Relaxed crystal structures

La3RuAg (Pnma), relaxed in r2SCAN+rVV10:
{"group": "Pnma", "cell": {"a": 8.509, "b": 4.639, "c": 14.524}, "sites": [["La", "4c", 0.0063, 0.25, 0.1144], ["La", "4c", 0.1491, 0.25, 0.5159], ["La", "4c", 0.3273, 0.25, 0.7934], ["Ru", "4c", 0.1958, 0.25, 0.9452], ["Ag", "4c", 0.3878, 0.25, 0.1696]]}

La3SiSb (Pnma), relaxed in r2SCAN+rVV10:
{"group": "Pnma", "cell": {"a": 12.33, "b": 4.477, "c": 11.744}, "sites": [["La", "4c", 0.0442, 0.25, 0.853], ["La", "4c", 0.8829, 0.25, 0.5517], ["La", "4c", 0.2328, 0.25, 0.2059], ["Si", "4c", 1.0056, 0.25, 0.3158], ["Sb", "4c", 0.3152, 0.25, 0.4991]]}

CaLa2Sb2 (P4/mbm), relaxed in r2SCAN+rVV10:
{"group": "P4/mbm", "cell": {"a": 8.539, "c": 4.414}, "sites": [["Ca", "2a", 0, 0, 0], ["La", "4h", 0.1521, 0.6521, 0.5], ["Sb", "4g", 0.3471, 0.8471, 0]]}

CaLa2Sb2 (I4/mmm), relaxed in r2SCAN+rVV10:
{"group": "I4/mmm", "cell": {"a": 4.663, "c": 30.518}, "sites": [["Ca", "4c", 0, 0.5, 0], ["Sb", "4e", 0, 0, 0.0768], ["La", "4e", 0, 0, 0.1955], ["Sb", "4e", 0, 0, 0.2998], ["La", "4e", 0, 0, 0.4005]]}

La5N4H (C2/m), relaxed in r2SCAN+rVV10:
{"group": "C2/m", "cell": {"a": 12.374, "b": 3.715, "c": 9.183, "beta": 119.89}, "sites": [["La", "2a", 0, 0, 0], ["La", "4i", 0.2057, 0, 0.8111], ["La", "4i", 0.3946, 0, 0.6113], ["N", "4i", 0.1971, 0, 0.3097], ["N", "4i", 0.3936, 0, 0.0957], ["H", "2c", 0, 0, 0.5]]}

La3RuAg (Cmcm), relaxed in r2SCAN+rVV10:
{"group": "Cmcm", "cell": {"a": 4.376, "b": 12.348, "c": 10.73}, "sites": [["Ru", "4a", 0, 0, 0], ["Ag", "4c", 0, 0.2343, 0.25], ["La", "4c", 0, 0.9311, 0.25], ["La", "8f", 0, 0.6414, 0.0461]]}
